Relaxed crystal structures

WRe2Ge (Fm-3m), relaxed in r2SCAN:
{"group": "Fm-3m", "cell": {"a": 6.186}, "sites": [["W", "4a", 0, 0, 0], ["Ge", "4b", 0.5, 0.5, 0.5], ["Re", "8c", 0.25, 0.25, 0.25]]}

WRh2Zn (Fm-3m), relaxed in r2SCAN:
{"group": "Fm-3m", "cell": {"a": 6.114}, "sites": [["W", "4a", 0, 0, 0], ["Zn", "4b", 0.5, 0.5, 0.5], ["Rh", "8c", 0.25, 0.25, 0.25]]}

WMoRe2 (Fm-3m), relaxed in LDA:
{"group": "Fm-3m", "cell": {"a": 6.191}, "sites": [["W", "4a", 0, 0, 0], ["Mo", "4b", 0.5, 0.5, 0.5], ["Re", "8c", 0.25, 0.25, 0.25]]}

WTc2Ge (Fm-3m), relaxed in r2SCAN:
{"group": "Fm-3m", "cell": {"a": 6.14}, "sites": [["W", "4a", 0, 0, 0], ["Ge", "4b", 0.5, 0.5, 0.5], ["Tc", "8c", 0.25, 0.25, 0.25]]}
